Relaxed crystal structures

Mg6SnSe8 (Fm-3m), relaxed in r2SCAN+rVV10:
{"group": "Fm-3m", "cell": {"a": 10.923}, "sites": [["Sn", "4a", 0, 0, 0], ["Mg", "24d", 0, 0.25, 0.25], ["Se", "8c", 0.25, 0.25, 0.25], ["Se", "24e", 0.2469, 0, 0]]}

Mg6GeSe8 (Fm-3m), relaxed in r2SCAN+rVV10:
{"group": "Fm-3m", "cell": {"a": 10.856}, "sites": [["Ge", "4a", 0, 0, 0], ["Mg", "24d", 0, 0.25, 0.25], ["Se", "8c", 0.25, 0.25, 0.25], ["Se", "24e", 0.2378, 0, 0]]}

Mg6GeSe8 (Fm-3m), relaxed in r2SCAN:
{"group": "Fm-3m", "cell": {"a": 10.9}, "sites": [["Ge", "4a", 0, 0, 0], ["Mg", "24d", 0, 0.25, 0.25], ["Se", "8c", 0.25, 0.25, 0.25], ["Se", "24e", 0.237, 0, 0]]}

Mg6TiSe8 (Fm-3m), relaxed in r2SCAN+rVV10:
{"group": "Fm-3m", "cell": {"a": 10.843}, "sites": [["Ti", "4a", 0, 0, 0], ["Mg", "24d", 0, 0.25, 0.25], ["Se", "8c", 0.25, 0.25, 0.25], ["Se", "24e", 0.2396, 0, 0]]}

Mg2SnSe4 (Cmmm), relaxed in r2SCAN+rVV10:
{"group": "Cmmm", "cell": {"a": 7.746, "b": 10.965, "c": 3.838}, "sites": [["Sn", "2a", 0, 0, 0], ["Mg", "4f", 0.25, 0.25, 0.5], ["Se", "4h", 0.2465, 0, 0.5], ["Se", "4i", 0, 0.2459, 0]]}

PbMg6Se8 (Fm-3m), relaxed in r2SCAN+rVV10:
{"group": "Fm-3m", "cell": {"a": 10.959}, "sites": [["Pb", "4a", 0, 0, 0], ["Mg", "24d", 0, 0.25, 0.25], ["Se", "8c", 0.25, 0.25, 0.25], ["Se", "24e", 0.2539, 0, 0]]}

MgSnSe3 (Fddd), relaxed in r2SCAN+rVV10:
{"group": "Fddd", "origin": 1, "cell": {"a": 11.055, "b": 7.641, "c": 23.57}, "sites": [["Sn", "16g", 0, 0, 0.1661], ["Mg", "16g", 0, 0, 0.328], ["Se", "16e", 0.2813, 0, 0], ["Se", "32h", 0.2477, -0.0023, 0.1601]]}

Mg2SnSe4 (I4/mmm), relaxed in r2SCAN+rVV10:
{"group": "I4/mmm", "cell": {"a": 5.505, "c": 10.724}, "sites": [["Sn", "2a", 0, 0, 0], ["Mg", "4d", 0, 0.5, 0.25], ["Se", "4c", 0, 0.5, 0], ["Se", "4e", 0, 0, 0.2453]]}

Mg3HgSn2Se8 (C2/m), relaxed in r2SCAN+rVV10:
{"group": "C2/m", "cell": {"a": 13.617, "b": 7.754, "c": 7.89, "beta": 126.02}, "sites": [["Hg", "2a", 0, 0, 0], ["Mg", "2b", 0, 0.5, 0], ["Mg", "2c", 0, 0, 0.5], ["Mg", "2d", 0, 0.5, 0.5], ["Sn", "4e", 0.25, 0.25, 0], ["Se", "4i", 0.2497, 0, 0.2414], ["Se", "4i", 0.2498, 0, 0.7564], ["Se", "8j", 0.0062, 0.2566, 0.7487]]}

Mg14SnSe16 (I4/mmm), relaxed in r2SCAN+rVV10:
{"group": "I4/mmm", "cell": {"a": 10.967, "c": 10.89}, "sites": [["Sn", "2a", 0, 0, 0], ["Mg", "4c", 0, 0.5, 0], ["Mg", "8h", 0.2569, 0.2569, 0], ["Mg", "16n", 0, 0.2516, 0.256], ["Se", "4e", 0, 0, 0.2425], ["Se", "8i", 0.2464, 0, 0], ["Se", "8j", 0.2409, 0.5, 0], ["Se", "4d", 0, 0.5, 0.25], ["Se", "8f", 0.25, 0.25, 0.25]]}

Mg30SnSe32 (Pm-3m), relaxed in r2SCAN+rVV10:
{"group": "Pm-3m", "cell": {"a": 10.936}, "sites": [["Sn", "1a", 0, 0, 0], ["Mg", "3d", 0.5, 0, 0], ["Mg", "3c", 0, 0.5, 0.5], ["Mg", "12i", 0, 0.2555, 0.2555], ["Mg", "12j", 0.5, 0.2558, 0.2558], ["Se", "6e", 0.2447, 0, 0], ["Se", "6f", 0.2392, 0.5, 0.5], ["Se", "12h", 0.2442, 0.5, 0], ["Se", "8g", 0.2479, 0.2479, 0.2479]]}

Mg30SnSe32 (Amm2), relaxed in r2SCAN+rVV10:
{"group": "Amm2", "cell": {"a": 10.935, "b": 15.436, "c": 15.454}, "sites": [["Sn", "2a", 0, 0, 0.0046], ["Mg", "2a", 0, 0, 0.4943], ["Mg", "2a", 0, 0, 0.746], ["Mg", "4d", 0, 0.254, -0.0014], ["Mg", "4d", 0, 0.2443, 0.2519], ["Mg", "2b", 0.5, 0, 0.0013], ["Mg", "2b", 0.5, 0, 0.2504], ["Mg", "2b", 0.5, 0, 0.4988], ["Mg", "2b", 0.5, 0, 0.7486], ["Mg", "4e", 0.5, 0.2513, -0.0005], ["Mg", "4e", 0.5, 0.2488, 0.2501], ["Mg", "8f", 0.2513, 0.125, 0.1287], ["Mg", "8f", 0.2461, 0.1216, 0.3725], ["Mg", "8f", 0.2499, 0.1253, 0.6237], ["Mg", "8f", 0.2532, 0.1273, 0.8735], ["Se", "4d", 0, 0.128, 0.1175], ["Se", "4d", 0, 0.1289, 0.3773], ["Se", "4d", 0, 0.1268, 0.6284], ["Se", "4d", 0, 0.1201, 0.8763], ["Se", "4e", 0.5, 0.126, 0.1218], ["Se", "4e", 0.5, 0.1267, 0.3758], ["Se", "4e", 0.5, 0.1251, 0.626], ["Se", "4e", 0.5, 0.123, 0.8753], ["Se", "4c", 0.2472, 0, -0.0012], ["Se", "4c", 0.2585, 0, 0.2481], ["Se", "4c", 0.2493, 0, 0.501], ["Se", "4c", 0.2499, 0, 0.7507], ["Se", "8f", 0.2518, 0.249, -0.0004], ["Se", "8f", 0.2482, 0.2508, 0.2499]]}

Mg25SnSe27 (I4mm), relaxed in r2SCAN+rVV10:
{"group": "I4mm", "cell": {"a": 11.61, "c": 16.342}, "sites": [["Sn", "2a", 0, 0, 0.0042], ["Mg", "2a", 0, 0, 0.6575], ["Mg", "8d", 0.3377, 0, -0.0011], ["Mg", "8d", 0.3275, 0, 0.3326], ["Mg", "8d", 0.3335, 0, 0.6675], ["Mg", "8c", 0.1681, 0.1681, 0.1724], ["Mg", "8c", 0.1588, 0.1588, 0.4955], ["Mg", "8c", 0.1706, 0.1706, 0.8306], ["Se", "2a", 0, 0, 0.1647], ["Se", "2a", 0, 0, 0.4992], ["Se", "2a", 0, 0, 0.8373], ["Se", "8d", 0.333, 0, 0.1653], ["Se", "8d", 0.3327, 0, 0.5004], ["Se", "8d", 0.334, 0, 0.8335], ["Se", "8c", 0.1646, 0.1646, 0.0012], ["Se", "8c", 0.1708, 0.1708, 0.334], ["Se", "8c", 0.1659, 0.1659, 0.6641]]}

Mg25SnSe27 (Imm2), relaxed in r2SCAN+rVV10:
{"group": "Imm2", "cell": {"a": 11.576, "b": 16.41, "c": 11.588}, "sites": [["Sn", "2a", 0, 0, 0.0066], ["Mg", "2a", 0, 0, 0.6544], ["Mg", "4c", 0.3367, 0, 1], ["Mg", "4c", 0.3308, 0, 0.3396], ["Mg", "4c", 0.3358, 0, 0.6604], ["Mg", "4d", 0, 0.3376, 0.001], ["Mg", "4d", 0, 0.3302, 0.3334], ["Mg", "4d", 0, 0.3333, 0.6635], ["Mg", "8e", 0.1665, 0.1671, 0.1718], ["Mg", "8e", 0.1616, 0.1635, 0.4957], ["Mg", "8e", 0.1702, 0.1688, 0.8301], ["Se", "2b", 0, 0.5, -0.0022], ["Se", "2b", 0, 0.5, 0.3308], ["Se", "2b", 0, 0.5, 0.6699], ["Se", "4c", 0.1706, 0, 0.1592], ["Se", "4c", 0.1721, 0, 0.505], ["Se", "4c", 0.1608, 0, 0.835], ["Se", "4d", 0, 0.1651, 0.9984], ["Se", "4d", 0, 0.1701, 0.3309], ["Se", "4d", 0, 0.1671, 0.6682], ["Se", "8e", 0.3312, 0.167, 0], ["Se", "8e", 0.3354, 0.1662, 0.3337], ["Se", "8e", 0.333, 0.1667, 0.6641]]}

Mg25SnSe27 (Cm), relaxed in r2SCAN+rVV10:
{"group": "Im", "cell": {"a": 12.552, "b": 12.555, "c": 17.748, "beta": 89.95}, "sites": [["Sn", "2a", 0.0034, 0, 0.0052], ["Mg", "2a", 0.6486, 0, -0.0026], ["Mg", "2a", -0.0011, 0, 0.3336], ["Mg", "2a", 0.332, 0, 0.3332], ["Mg", "2a", 0.6702, 0, 0.3342], ["Mg", "2a", 0.0013, 0, 0.6655], ["Mg", "2a", 0.3336, 0, 0.6684], ["Mg", "2a", 0.6662, 0, 0.6664], ["Mg", "4b", 0.0012, 0.3376, 0.004], ["Mg", "4b", 0.3361, 0.3268, -0.0042], ["Mg", "4b", 0.6637, 0.3334, 0.0002], ["Mg", "4b", -0.0076, 0.3337, 0.3364], ["Mg", "4b", 0.3265, 0.3341, 0.3309], ["Mg", "4b", 0.6827, 0.3353, 0.3354], ["Mg", "4b", 0.0014, 0.3378, 0.6636], ["Mg", "4b", 0.3328, 0.3279, 0.6709], ["Mg", "4b", 0.6673, 0.3328, 0.6657], ["Se", "2a", 0.1758, 0, 0.0766], ["Se", "2a", 0.4926, 0, 0.083], ["Se", "2a", 0.8288, 0, 0.0825], ["Se", "2a", 0.1664, 0, 0.4168], ["Se", "2a", 0.5001, 0, 0.4163], ["Se", "2a", 0.8345, 0, 0.418], ["Se", "2a", 0.1658, 0, 0.7507], ["Se", "2a", 0.5009, 0, 0.7501], ["Se", "2a", 0.8342, 0, 0.7494], ["Se", "4b", 0.1692, 0.3334, 0.0828], ["Se", "4b", 0.4994, 0.3332, 0.0841], ["Se", "4b", 0.8322, 0.3334, 0.0833], ["Se", "4b", 0.1655, 0.3326, 0.4164], ["Se", "4b", 0.5, 0.3355, 0.4175], ["Se", "4b", 0.8355, 0.3429, 0.4227], ["Se", "4b", 0.165, 0.3319, 0.752], ["Se", "4b", 0.5016, 0.3334, 0.7495], ["Se", "4b", 0.8343, 0.3335, 0.7499]]}
